Relaxed point defects in CaZrO3 (Pnma)

Each is one defect in a periodic cell, named by the atoms that it adds and removes. Nearby atoms may have rearranged, and its site needn't be the most stable one. Unless it was free, the lattice is the bulk crystal's, which may come from another functional.

O in place of one Zr atom (Ca16O49Zr15, charge -1, atomic moments summing to 0.9 μB), loosely relaxed in r2SCAN:
80
Lattice="0 0 11.1569 -5.7707 -8.0132 5.5785 5.7707 -8.0132 5.5785" pbc="T T T"
Ca -0.263 -1.998 2.853
O 1.172 -3.585 3.915
O -1.721 -3.485 4.473
O -0.193 -5.988 5.053
Zr -0.005 -8.026 5.593
Ca 3.036 -5.906 5.603
Zr -0.035 -3.955 5.612
Ca -2.591 -6.05 5.658
O 5.358 -7.446 5.808
O 0.226 -1.971 6.227
O 1.784 -7.564 6.636
O 1.707 -4.384 6.715
O -3.858 -7.559 6.793
O 4.668 -7.299 7.011
O -1.219 -4.521 7.222
O -1.037 -7.623 7.349
O -2.655 -10.065 7.769
O 3.18 -9.984 7.77
Ca 0.299 -5.926 8.273
Zr 2.874 -12.02 8.388
Ca -0.322 -10.066 8.429
Zr -2.838 -8 8.413
Zr 2.784 -8.048 8.37
Zr -2.874 -4.009 8.38
Ca -0.333 -1.853 8.626
O 2.674 -6.017 8.912
O -3.083 -6.024 9.042
O 1.201 -8.553 9.435
O 1.129 -11.622 9.523
O -4.564 -8.523 9.512
O 1.109 -3.567 9.451
O 4.119 -8.393 9.931
O -1.725 -11.755 10.083
O -1.638 -8.679 10.062
O -1.749 -3.629 10.065
O -0.248 -6.081 10.496
O -0.393 -14.209 10.713
Ca -3.187 -10.117 11.056
Ca 2.638 -9.907 11.086
Zr -5.712 -7.99 11.165
Zr -0.027 -7.986 11.156
Ca 3.219 -6.081 11.205
Zr 0.026 -4 11.207
Zr 0.001 -11.921 11.27
Ca -2.558 -5.893 11.272
O 0.285 -10.044 11.809
O 0.193 -2.18 11.842
O 1.808 -7.698 12.114
O -4.017 -7.453 12.212
O 1.682 -12.588 12.289
O 1.698 -4.665 12.297
O 4.597 -7.569 12.797
O -1.098 -7.536 12.815
O -1.132 -12.421 12.918
O -1.2 -4.53 12.855
O 3.109 -10.065 13.328
O -2.596 -10.005 13.312
Ca 0.409 -13.991 13.86
Zr -2.901 -8.01 13.911
Zr 2.846 -8.03 13.943
Ca 0.272 -6.009 13.939
Zr 2.872 -4.028 13.864
Zr -2.896 -11.958 14.02
Ca -0.32 -10.024 14.073
O -3.11 -5.973 14.54
O 2.636 -6.047 14.513
O -4.563 -8.375 14.876
O 1.135 -11.6 15.035
O 1.069 -8.41 14.983
O 3.918 -8.568 15.525
O -1.745 -8.373 15.649
O -1.758 -11.498 15.68
O -0.229 -14.003 16.109
Zr -0.024 -12.02 16.745
Ca 2.642 -10.056 16.687
Ca -3.538 -9.53 16.718
O 0.28 -10.011 17.32
O 1.743 -12.373 17.841
O -1.12 -12.523 18.454
Ca 0.292 -14.19 19.55

O in place of one Zr atom (Ca16O49Zr15, charge -3, atomic moments summing to 0.9 μB), loosely relaxed in r2SCAN:
80
Lattice="0 0 11.1569 -5.7707 -8.0132 5.5785 5.7707 -8.0132 5.5785" pbc="T T T"
Ca -0.268 -2.087 2.83
O 1.176 -3.614 3.887
O -1.708 -3.578 4.476
O -0.221 -6.009 5.007
Ca 3.228 -5.981 5.54
Ca -2.599 -5.993 5.621
Zr 0.018 -3.992 5.606
O 0.236 -2.005 6.22
O 4.202 -7.782 6.632
O 1.685 -7.516 6.712
O 1.762 -4.446 6.668
O -3.872 -7.478 6.772
O -1.163 -4.541 7.235
O -1.069 -7.656 7.324
O -2.685 -10.018 7.695
O 5.013 -7.826 7.742
O 3.149 -10.021 7.849
Ca 0.34 -6.015 8.251
Ca -0.332 -9.982 8.409
Zr 2.834 -8.059 8.42
Zr -2.875 -7.99 8.391
Zr -2.838 -3.985 8.363
Ca -0.34 -1.867 8.614
O 2.709 -6.024 8.929
O -3.091 -5.994 9.011
O 1.157 -8.486 9.438
O 1.14 -3.566 9.414
O 1.193 -11.467 9.471
O -4.571 -8.586 9.511
O -1.737 -11.492 9.982
O -1.712 -3.565 10.034
O -1.686 -8.544 10.062
O 3.977 -8.423 10.143
O -0.246 -6.05 10.474
O -0.301 -13.836 10.596
Zr -0.014 -11.999 11.113
Ca -3.189 -10.029 11.052
Ca 2.566 -10.047 11.073
Zr -5.74 -8.009 11.136
Zr -0.007 -8.007 11.166
Ca 3.247 -6.066 11.213
Ca -2.529 -5.96 11.243
Zr 0.058 -4.022 11.16
O 0.271 -9.965 11.798
O 0.166 -2.192 11.811
O 1.76 -12.434 12.242
O 1.752 -7.556 12.18
O -3.989 -7.542 12.164
O 1.73 -4.613 12.266
O 4.616 -7.57 12.799
O -1.127 -7.474 12.805
O -1.173 -4.515 12.837
O -1.131 -12.423 12.866
O -2.57 -10.014 13.298
O 3.135 -10.037 13.298
Ca 0.452 -13.93 13.71
Zr -2.878 -8.025 13.889
Zr 2.861 -8.025 13.925
Ca 0.331 -6.002 13.892
Zr -2.905 -4.036 13.944
Zr -2.861 -11.982 13.979
Ca -0.286 -10.068 14.021
O -3.15 -5.993 14.517
O 2.678 -6.004 14.484
O -4.561 -8.413 14.828
O 1.167 -11.596 15.002
O 1.063 -8.4 14.962
O 3.919 -8.5 15.504
O -1.692 -11.547 15.625
O -1.766 -8.388 15.645
O -0.191 -14.029 16.054
Zr 0.027 -12.037 16.721
Ca 2.749 -10.001 16.735
Ca -3.617 -9.446 16.706
Zr -0.001 -8.029 16.723
O 0.315 -10.022 17.297
O 1.808 -12.387 17.772
O -1.103 -12.519 18.413
Zr -2.86 -11.997 19.433
Ca 0.239 -14.297 19.693

O in place of one Zr atom (Ca16O49Zr15, charge -5, atomic moments summing to 0.9 μB), loosely relaxed in r2SCAN:
80
Lattice="0 0 11.1569 -5.7707 -8.0132 5.5785 5.7707 -8.0132 5.5785" pbc="T T T"
Ca -0.149 -2.123 2.711
O 1.192 -3.668 3.887
O -1.698 -3.657 4.477
O -0.18 -6.024 5.004
Ca 3.195 -6.226 5.469
Ca -2.526 -6.036 5.588
Zr 0.038 -4.005 5.625
O 0.188 -2.026 6.18
O -3.825 -7.575 6.671
O 1.678 -7.581 6.724
O 1.792 -4.484 6.672
O 4.22 -7.522 6.91
O -1.172 -4.576 7.238
O -1.085 -7.662 7.303
O -2.697 -10.021 7.655
O 3.207 -10.004 7.93
Ca 0.389 -6.114 8.223
Ca -0.295 -9.914 8.375
Zr -2.883 -8.021 8.384
Zr 3.055 -7.982 8.507
Ca -0.369 -1.828 8.565
O 5.166 -7.937 8.676
O -3.185 -6.036 8.976
O 2.669 -5.96 9.033
O 1.127 -8.394 9.416
O 1.158 -3.494 9.394
O 1.188 -11.442 9.451
O -4.352 -8.761 9.641
O -1.713 -11.412 9.958
O -1.649 -8.537 10.017
O -1.731 -3.56 9.992
O -0.293 -6.011 10.424
O 3.673 -8.333 10.52
O -0.297 -13.818 10.649
Zr 5.725 -8.017 10.949
Zr -0.064 -11.919 11.075
Ca 2.564 -10.179 11.053
Ca -3.176 -10.012 11.097
Zr 0.029 -7.966 11.111
Zr 0.042 -4.005 11.084
Ca -2.571 -5.992 11.222
Ca 3.24 -6.048 11.298
O 0.148 -2.151 11.707
O 0.294 -9.932 11.792
O -4.039 -7.57 12.146
O 1.764 -12.447 12.167
O 1.721 -4.524 12.24
O 1.612 -7.385 12.279
O -1.202 -7.428 12.733
O 4.651 -7.646 12.842
O -1.147 -4.474 12.818
O -1.088 -12.308 12.872
Ca 0.267 -14.286 13.002
O 3.088 -10.076 13.27
O -2.581 -9.997 13.323
Zr 2.847 -12.068 13.929
Zr 2.864 -8.075 13.852
Zr -2.908 -8.007 13.853
Ca 0.343 -6.018 13.863
Zr -2.887 -4.022 13.926
Zr -2.844 -12.006 13.978
Ca -0.3 -10.073 14.016
O 2.731 -5.998 14.411
O -3.178 -5.978 14.506
O -4.586 -8.401 14.825
O 1.036 -8.377 14.924
O 1.207 -11.49 15.049
O 3.829 -8.448 15.496
O -1.665 -11.512 15.616
O -1.763 -8.35 15.611
O -0.216 -14.007 16.262
Ca -3.566 -9.53 16.628
Zr 0.043 -12.031 16.704
Zr 0.035 -8.046 16.714
Ca 2.803 -9.957 16.786
O 0.319 -10.013 17.306
O 1.858 -12.345 17.745
O -1.08 -12.459 18.445
Zr -2.846 -11.99 19.429
Ca 0.2 -14.335 19.694

Ca in place of one O atom (Ca17O47Zr16, charge +2), loosely relaxed in r2SCAN:
80
Lattice="0 0 11.1569 -5.7707 -8.0132 5.5785 5.7707 -8.0132 5.5785" pbc="T T T"
Ca -0.338 -2.076 2.866
O 1.142 -3.555 3.9
O -1.738 -3.535 4.491
O -0.197 -6.01 5.073
Zr -0.026 -3.965 5.572
Ca -2.584 -6.01 5.708
Ca 3.223 -6.011 5.675
O 0.243 -1.995 6.197
O -4.061 -7.595 6.623
O 1.779 -7.618 6.646
O 1.78 -4.402 6.647
O 4.624 -7.585 7.237
O -1.17 -7.516 7.305
O -1.169 -4.502 7.305
O -2.609 -10.069 7.699
O 3.134 -10.042 7.767
Ca 0.791 -6.01 7.855
Zr -3.096 -8.216 8.276
Zr 2.849 -12.014 8.42
Ca -0.293 -9.955 8.443
Zr 2.945 -8.075 8.373
Ca -0.294 -2.069 8.445
O 2.79 -6.011 8.87
Ca -1.399 -6.009 9.01
O 1.147 -11.51 9.478
O -4.667 -8.526 9.464
O 1.191 -8.446 9.488
O 1.193 -3.576 9.489
O -1.728 -11.467 10.028
O -1.781 -8.199 10.001
O -1.779 -3.819 10
O 4.051 -8.499 10.051
O -0.273 -14.023 10.536
O -0.029 -6.01 10.663
Ca 2.541 -9.979 11.035
Zr -0.04 -12.004 11.122
Ca -3.195 -9.977 11.109
Zr 0.005 -8.023 11.2
Zr 5.727 -8.001 11.194
Ca 3.106 -6.009 11.202
Zr 0.005 -3.999 11.2
Ca -2.666 -6.01 11.525
O 0.207 -10.004 11.757
O 0.204 -2.016 11.753
O 1.711 -12.44 12.202
O -4.095 -7.573 12.312
O 1.712 -7.571 12.298
O 1.712 -4.447 12.299
O -1.146 -12.449 12.815
O 4.578 -7.519 12.833
O -1.189 -7.555 12.858
O -1.189 -4.466 12.859
O -2.637 -9.992 13.346
O 3.164 -9.963 13.279
Ca 0.201 -14.026 13.881
Zr 2.673 -11.817 13.855
Ca 0.276 -6.012 13.914
Zr -2.825 -11.959 13.952
Ca -0.339 -9.941 14.024
Zr -2.923 -8.019 13.998
Zr 2.882 -7.978 13.965
Zr 2.882 -4.041 13.966
O -3.13 -6.01 14.546
O 2.652 -6.009 14.588
O 1.105 -11.501 15.044
O -4.626 -8.524 15.055
O 1.14 -8.459 15.054
O -1.719 -11.535 15.629
O 4.041 -8.562 15.607
O -1.739 -8.485 15.648
O -0.265 -14.023 16.145
Ca -3.231 -10.056 16.613
Ca 2.577 -10.057 16.688
Zr -0.026 -8.055 16.728
Zr 5.731 -8.029 16.699
Zr -0.042 -12.032 16.772
O 0.243 -10.024 17.353
O 1.676 -12.459 17.891
O -1.191 -12.509 18.412
Ca 0.27 -14.022 19.44

Ca in place of one O atom (Ca17O47Zr16, charge +4), loosely relaxed in r2SCAN:
80
Lattice="0 0 11.1569 -5.7707 -8.0132 5.5785 5.7707 -8.0132 5.5785" pbc="T T T"
Ca -0.323 -2.06 2.887
O 1.163 -3.573 3.915
O -1.743 -3.527 4.528
O -0.247 -6.01 5.063
Ca -2.607 -6.009 5.64
Zr -0.012 -3.988 5.577
Ca 3.18 -6.01 5.717
O 0.25 -2.005 6.167
O 1.702 -7.562 6.709
O 1.701 -4.458 6.71
O -4.11 -7.454 6.799
O 4.553 -7.556 7.184
O -1.278 -7.463 7.344
O -1.278 -4.556 7.344
O -2.592 -10.165 7.573
O 3.132 -10.023 7.792
Ca 0.665 -6.011 8.045
Zr -3.007 -8.412 8.186
Zr 2.881 -11.977 8.445
Ca -0.195 -10.079 8.414
Zr 2.921 -8.042 8.362
Ca -0.196 -1.94 8.415
O 2.77 -6.01 8.913
Ca -1.743 -6.009 9.099
O 1.201 -11.541 9.544
O -4.59 -8.495 9.452
O 1.17 -8.472 9.483
O 1.17 -3.548 9.481
O -1.686 -11.44 9.98
O 4.088 -8.447 10.014
O -1.875 -8.151 9.986
O -1.872 -3.866 9.983
O -0.254 -14.023 10.54
O -0.149 -6.01 10.498
Ca 2.549 -9.893 10.937
Zr -0.037 -12.012 11.138
Ca -3.179 -9.955 11.126
Zr 0.012 -8.014 11.183
Ca 3.188 -6.009 11.208
Zr 0.012 -4.005 11.182
O 0.225 -10.004 11.759
Ca -2.586 -6.01 11.794
O 0.225 -2.016 11.758
O -4.079 -7.622 12.338
O 1.687 -7.52 12.281
O 1.687 -4.498 12.281
O 1.66 -12.581 12.378
O -1.218 -12.477 12.761
O 4.589 -7.499 12.808
O -1.162 -7.571 12.858
O -1.162 -4.449 12.858
O 3.179 -9.868 13.15
O -2.638 -10.01 13.37
Ca 0.106 -14.023 13.812
Zr 2.763 -11.62 13.763
Zr -2.85 -11.991 13.941
Ca 0.274 -6.011 13.932
Ca -0.323 -9.958 14.045
Zr -2.89 -8.056 14.025
Zr 2.896 -7.926 13.96
Zr 2.896 -4.093 13.96
O -3.061 -6.01 14.435
O 2.655 -6.009 14.618
O 1.182 -11.54 15.03
O -4.57 -8.492 15.124
O 1.162 -8.446 15.072
O -1.681 -11.587 15.591
O 4.083 -8.591 15.559
O -1.743 -8.492 15.687
O -0.111 -14.024 16.106
Ca -3.221 -10.142 16.515
Zr 0.001 -16.013 16.748
Zr 0.001 -12.034 16.747
Ca 2.592 -10.079 16.704
Zr -0.011 -8.033 16.734
Zr 5.733 -8.021 16.717
O 0.251 -10.016 17.324
O 1.691 -12.411 17.917
O -1.182 -12.534 18.386
Ca 0.3 -14.024 19.434

Ca in place of one O atom (Ca17O47Zr16, charge -2), loosely relaxed in r2SCAN:
80
Lattice="0 0 11.1569 -5.7707 -8.0132 5.5785 5.7707 -8.0132 5.5785" pbc="T T T"
Ca -0.232 -2.002 2.841
O 1.174 -3.602 3.815
O -1.676 -3.476 4.421
O -0.262 -5.983 4.889
Zr 0.007 -7.94 5.542
Zr 0.038 -3.989 5.479
Ca -2.565 -6.002 5.643
Ca 3.234 -5.94 5.678
O 0.296 -1.986 6.073
O 1.751 -7.534 6.627
O 1.753 -4.42 6.568
O -3.995 -7.593 6.656
O 4.648 -7.557 7.24
O -1.168 -7.459 7.233
O -1.16 -4.518 7.152
O 3.196 -9.999 7.697
O -2.778 -9.904 8.045
Zr 2.917 -8.021 8.301
Ca 0.342 -5.95 8.266
Zr -2.793 -3.972 8.304
Zr 2.813 -3.905 8.308
Ca -0.245 -1.88 8.309
Zr -2.868 -7.938 8.396
Ca -0.292 -9.946 8.542
O 2.672 -5.969 8.783
O -3.09 -5.976 9.04
O 0.93 -3.654 9.22
O 1.249 -8.462 9.469
O -4.626 -8.376 9.484
O 1.309 -11.413 9.668
O -1.604 -11.56 9.999
O 4.024 -8.441 10.036
O -1.628 -8.375 10.096
O -1.962 -3.76 10.206
O -0.202 -14.011 10.604
O 0.115 -6.026 10.597
Ca -3.175 -10.054 10.874
Ca 2.663 -10.012 11.076
Zr 5.733 -7.97 11.139
Ca 3.001 -6.036 11.051
Zr 0.03 -3.962 11.108
Zr 0.059 -11.986 11.168
Zr 0.167 -8.086 11.207
Ca -1.979 -6.239 11.328
O 0.277 -1.985 11.715
O 0.323 -10.028 11.859
O -4.007 -7.277 12.165
O 1.718 -4.367 12.203
O 1.727 -12.571 12.312
O 1.867 -7.601 12.277
O -1.184 -12.378 12.838
O -1.162 -4.503 12.789
O -1.025 -7.576 12.913
O 4.77 -7.85 12.969
O -2.716 -9.939 13.208
O 3.157 -10.049 13.382
Ca 0.217 -13.972 13.77
Zr -2.848 -7.982 13.918
Ca 0.419 -5.87 13.856
Zr 2.933 -7.972 14.007
Ca -0.32 -10.075 14.086
O -3.095 -5.981 14.535
O 2.632 -6.071 14.647
O -4.605 -8.384 14.976
O 1.185 -8.542 15.061
O -1.928 -11.43 15.58
O -1.751 -8.426 15.612
O 4.072 -8.537 15.667
O -0.422 -14.049 16.041
Ca 1.567 -13.203 16.355
Ca 2.475 -9.971 16.657
Zr -5.748 -8.017 16.712
Ca -3.143 -9.877 16.889
Zr -0.577 -11.788 17.147
O 0.131 -9.853 17.392
O -1.433 -13.237 18.346
O 1.229 -12.2 18.288
Zr -2.722 -12.037 19.373
Ca 0.313 -14.117 19.494
Zr 2.878 -11.996 19.497

Ca in place of one O atom (Ca17O47Zr16, charge +3, atomic moments summing to 0.4 μB), loosely relaxed in r2SCAN:
80
Lattice="0 0 11.1569 -5.7707 -8.0132 5.5785 5.7707 -8.0132 5.5785" pbc="T T T"
Ca -0.332 -2.057 2.871
O 1.144 -3.56 3.904
O -1.744 -3.537 4.507
O -0.209 -6.01 5.082
Zr -0.024 -3.966 5.57
Ca -2.592 -6.009 5.656
Ca 3.212 -6.01 5.691
O 0.24 -1.998 6.186
O 1.751 -7.601 6.667
O -4.085 -7.523 6.693
O 1.751 -4.419 6.668
O 4.605 -7.567 7.231
O -1.221 -7.494 7.317
O -1.22 -4.523 7.318
O -2.621 -10.095 7.659
O 3.133 -10.032 7.777
Ca 0.73 -6.01 7.889
Zr -3.048 -8.29 8.241
Zr 2.861 -11.992 8.424
Ca -0.248 -10.019 8.431
Zr 2.935 -8.059 8.37
Ca -0.25 -2.003 8.433
O 2.756 -6.011 8.881
Ca -1.523 -6.009 9.052
O 1.168 -11.532 9.507
O -4.632 -8.513 9.462
O 1.186 -8.473 9.49
O 1.186 -3.55 9.489
O -1.716 -11.458 10.013
O 4.061 -8.474 10.039
O -1.811 -8.176 9.994
O -1.808 -3.841 9.991
O -0.272 -14.023 10.538
O -0.066 -6.01 10.613
Ca 2.542 -9.942 10.991
Zr -0.04 -12.009 11.134
Ca -3.193 -9.973 11.119
Zr 0.014 -8.02 11.193
Zr 5.746 -7.996 11.18
Ca 3.13 -6.008 11.198
Zr 0.014 -4.001 11.193
Ca -2.617 -6.01 11.644
O 0.215 -10.007 11.759
O 0.214 -2.013 11.757
O 1.686 -12.511 12.272
O -4.087 -7.594 12.32
O 1.705 -7.552 12.294
O 1.705 -4.465 12.295
O -1.167 -12.468 12.809
O 4.582 -7.521 12.829
O -1.184 -7.561 12.854
O -1.182 -4.462 12.854
O 3.152 -9.937 13.237
O -2.638 -10.003 13.355
Ca 0.219 -14.025 13.847
Zr 2.722 -11.743 13.819
Zr -2.835 -11.975 13.949
Ca 0.265 -6.013 13.92
Ca -0.332 -9.959 14.028
Zr -2.911 -8.042 14.004
Zr 2.885 -7.953 13.966
Zr 2.885 -4.066 13.967
O -3.095 -6.011 14.482
O 2.646 -6.009 14.603
O 1.14 -11.516 15.041
O -4.604 -8.504 15.085
O 1.142 -8.456 15.059
O -1.709 -11.559 15.617
O 4.053 -8.572 15.592
O -1.746 -8.483 15.665
O -0.215 -14.023 16.126
Ca -3.229 -10.094 16.57
Ca 2.579 -10.061 16.698
Zr -0.023 -8.054 16.726
Zr 5.729 -8.024 16.712
Zr -0.024 -12.037 16.757
O 0.241 -10.022 17.342
O 1.683 -12.439 17.899
O -1.187 -12.508 18.409
Ca 0.283 -14.024 19.439

Ca in place of one O atom (Ca17O47Zr16, charge +1, atomic moments summing to 0.8 μB), loosely relaxed in r2SCAN:
80
Lattice="0 0 11.1569 -5.7707 -8.0132 5.5785 5.7707 -8.0132 5.5785" pbc="T T T"
Ca -0.329 -2.066 2.858
O 1.147 -3.541 3.896
O -1.739 -3.527 4.492
O -0.191 -6.009 5.053
Zr -0.025 -3.963 5.57
Ca -2.571 -6.011 5.703
Ca 3.218 -6.01 5.652
O 0.251 -1.993 6.195
O -4.052 -7.575 6.602
O 1.783 -7.61 6.645
O 1.784 -4.408 6.645
O 4.631 -7.586 7.252
O -1.141 -7.527 7.289
O -1.139 -4.49 7.29
O -2.57 -10.085 7.707
O 3.137 -10.036 7.763
Ca 0.757 -6.008 7.861
Zr -3.114 -8.204 8.285
Zr 2.851 -12.006 8.42
Ca -0.311 -9.947 8.445
Zr 2.94 -8.068 8.375
Ca -0.31 -2.076 8.443
O 2.768 -6.01 8.88
Ca -1.442 -6.011 9.004
O 1.141 -11.515 9.471
O -4.697 -8.507 9.468
O 1.193 -8.454 9.485
O 1.194 -3.566 9.485
O -1.735 -11.5 10.046
O -1.77 -8.281 10.014
O -1.772 -3.745 10.012
O 4.038 -8.488 10.061
O -0.277 -14.023 10.538
O -0.043 -6.01 10.694
Zr -0.032 -12.005 11.13
Ca -3.19 -9.99 11.101
Ca 2.54 -9.966 11.058
Zr -0.016 -8.026 11.172
Zr 5.728 -7.999 11.197
Ca 3.098 -6.009 11.21
Zr -0.016 -3.996 11.172
Ca -2.667 -6.009 11.53
O 0.22 -10.017 11.762
O 0.217 -2.004 11.759
O 1.717 -12.466 12.185
O -4.092 -7.569 12.314
O 1.722 -7.591 12.286
O 1.721 -4.427 12.286
O -1.14 -12.449 12.831
O 4.591 -7.513 12.842
O -1.19 -7.56 12.859
O -1.19 -4.46 12.86
O -2.634 -9.997 13.342
O 3.203 -9.949 13.283
Ca 0.2 -14.025 13.896
Zr 2.655 -11.828 13.862
Ca 0.286 -6.011 13.888
Zr -2.83 -11.965 13.953
Ca -0.33 -9.951 14.016
Zr -2.921 -8.027 13.998
Zr 2.885 -7.989 13.953
Zr 2.885 -4.03 13.955
O -3.122 -6.01 14.544
O 2.642 -6.01 14.571
O 1.076 -11.519 15.05
O -4.632 -8.518 15.045
O 1.145 -8.475 15.051
O -1.733 -11.544 15.64
O -1.739 -8.492 15.649
O 4.034 -8.535 15.624
O -0.283 -14.022 16.151
Ca -3.231 -10.065 16.639
Ca 2.581 -10.045 16.68
Zr -0.024 -8.056 16.727
Zr 5.738 -8.028 16.706
Zr -0.043 -12.033 16.775
O 0.251 -10.024 17.353
O 1.679 -12.462 17.894
O -1.18 -12.517 18.421
Ca 0.275 -14.022 19.45

Ca in place of one O atom (Ca17O47Zr16, charge -1, atomic moments summing to 0.6 μB), loosely relaxed in r2SCAN:
80
Lattice="0 0 11.1569 -5.7707 -8.0132 5.5785 5.7707 -8.0132 5.5785" pbc="T T T"
Ca -0.221 -1.981 2.861
O 1.176 -3.594 3.818
O -1.67 -3.479 4.417
O -0.262 -5.982 4.893
Zr 0.012 -7.94 5.534
Zr 0.049 -3.993 5.482
Ca -2.56 -6.009 5.64
Ca 3.219 -5.94 5.678
O 0.295 -1.984 6.071
O 1.747 -7.543 6.64
O 1.748 -4.422 6.585
O -4.001 -7.595 6.654
O 4.648 -7.562 7.228
O -1.16 -7.473 7.235
O -1.156 -4.511 7.161
O 3.195 -9.998 7.705
O -2.772 -9.903 8.034
Zr 2.924 -8.019 8.304
Ca 0.34 -5.953 8.267
Zr -2.795 -3.983 8.296
Ca -0.244 -1.888 8.306
Zr 2.876 -11.989 8.37
Zr -2.866 -7.939 8.384
Ca -0.276 -9.933 8.529
O 2.675 -5.972 8.79
O -3.085 -5.984 9.05
O 0.944 -3.646 9.27
O 1.259 -8.461 9.506
O -4.617 -8.362 9.482
O 1.315 -11.4 9.678
O -1.601 -11.55 10.003
O 4.049 -8.456 10.021
O -1.614 -8.357 10.112
O -1.952 -3.76 10.201
O -0.203 -14.011 10.596
O 0.07 -6.042 10.601
Ca -3.175 -10.042 10.877
Ca 2.701 -10.016 11.09
Zr 5.733 -7.972 11.137
Ca 2.996 -6.023 11.055
Zr 0.018 -3.955 11.119
Zr 0.056 -11.99 11.165
Zr 0.18 -8.113 11.222
Ca -2.027 -6.261 11.273
O 0.276 -1.994 11.714
O 0.34 -10.021 11.874
O -3.995 -7.281 12.166
O 1.684 -4.382 12.212
O 1.733 -12.569 12.311
O 1.867 -7.607 12.266
O -1.217 -4.526 12.748
O -1.181 -12.382 12.83
O -1.042 -7.55 12.867
O 4.759 -7.851 12.959
O -2.713 -9.936 13.212
O 3.149 -10.058 13.398
Ca 0.212 -13.979 13.771
Ca 0.39 -5.867 13.847
Zr -2.952 -11.919 13.888
Zr -2.848 -7.979 13.912
Zr 2.934 -7.965 14.011
Ca -0.315 -10.094 14.108
O -3.097 -5.977 14.538
O 2.613 -6.069 14.645
O -4.605 -8.385 14.976
O 1.187 -8.546 15.056
O -1.921 -11.421 15.575
O -1.744 -8.423 15.591
O 4.069 -8.527 15.668
O -0.417 -14.036 16.056
Ca 1.554 -13.191 16.346
Ca 2.472 -9.972 16.661
Zr -5.751 -8.012 16.703
Ca -3.129 -9.872 16.866
Zr -0.601 -11.783 17.154
O 0.132 -9.859 17.376
O 1.278 -12.209 18.274
O -1.433 -13.235 18.359
Zr -2.719 -12.027 19.377
Ca 0.316 -14.122 19.483

Zr in place of one O atom (Ca16O47Zr17, charge +2, atomic moments summing to 1.6 μB), loosely relaxed in r2SCAN:
80
Lattice="0 0 11.1569 -5.7707 -8.0132 5.5785 5.7707 -8.0132 5.5785" pbc="T T T"
Ca -0.348 -2.027 2.857
O 1.122 -3.542 3.869
O -1.768 -3.552 4.529
O -0.141 -6.01 5.11
Zr -0.025 -3.929 5.532
Ca 3.236 -6.01 5.63
Ca -2.578 -6.01 5.671
O 0.226 -1.993 6.196
O 1.825 -7.695 6.585
O -4.064 -7.551 6.637
O 1.824 -4.325 6.587
O 4.634 -7.585 7.265
O -1.12 -7.48 7.323
O -1.12 -4.54 7.323
Ca 0.773 -6.011 7.612
O -2.583 -10.066 7.705
O 3.123 -10.032 7.785
Zr -3.087 -8.184 8.287
Zr 2.841 -11.995 8.424
Zr 2.919 -8.059 8.379
Ca -0.294 -9.956 8.453
Ca -0.294 -2.063 8.454
O 2.702 -6.01 8.85
Zr -1.394 -6.01 8.981
O 1.14 -11.513 9.494
O -4.666 -8.502 9.482
O 1.199 -8.47 9.52
O 1.2 -3.55 9.52
O -1.734 -11.503 10.033
O 4.049 -8.482 10.049
O -1.722 -8.233 9.971
O -1.721 -3.786 9.969
O -0.274 -14.023 10.544
O -0.25 -6.009 10.768
Ca 2.545 -9.963 11.046
Zr -0.035 -12.011 11.135
Ca -3.197 -10.016 11.123
Zr -0.002 -8.042 11.207
Zr 5.735 -7.995 11.191
Ca 3.135 -6.009 11.199
Zr -0.002 -3.977 11.207
Ca -2.637 -6.009 11.601
O 0.205 -10.017 11.772
O 0.204 -2.002 11.771
O 1.705 -12.485 12.216
O -4.1 -7.586 12.327
O 1.717 -7.556 12.273
O 1.716 -4.462 12.273
O -1.138 -12.448 12.843
O 4.574 -7.507 12.828
O -1.18 -7.603 12.898
O -1.18 -4.415 12.899
O 3.19 -9.967 13.282
O -2.649 -10.001 13.363
Ca 0.22 -14.024 13.874
Zr 2.683 -11.849 13.864
Zr 2.885 -7.989 13.946
Ca 0.278 -6.011 13.902
Zr 2.884 -4.031 13.946
Zr -2.852 -11.975 13.958
Ca -0.349 -9.992 14.014
Zr -2.93 -8.038 14.002
O -3.119 -6.01 14.524
O 2.639 -6.01 14.564
O 1.121 -8.477 15.024
O 1.106 -11.529 15.061
O -4.631 -8.52 15.071
O -1.721 -11.551 15.627
O 4.036 -8.529 15.612
O -1.768 -8.468 15.686
O -0.257 -14.023 16.134
Ca -3.226 -10.07 16.625
Ca 2.575 -10.019 16.702
Zr -0.024 -8.092 16.688
Zr 5.735 -8.022 16.713
Zr -0.035 -12.037 16.769
O 0.227 -10.027 17.353
O 1.67 -12.445 17.906
O -1.196 -12.524 18.406
Ca 0.269 -14.023 19.449
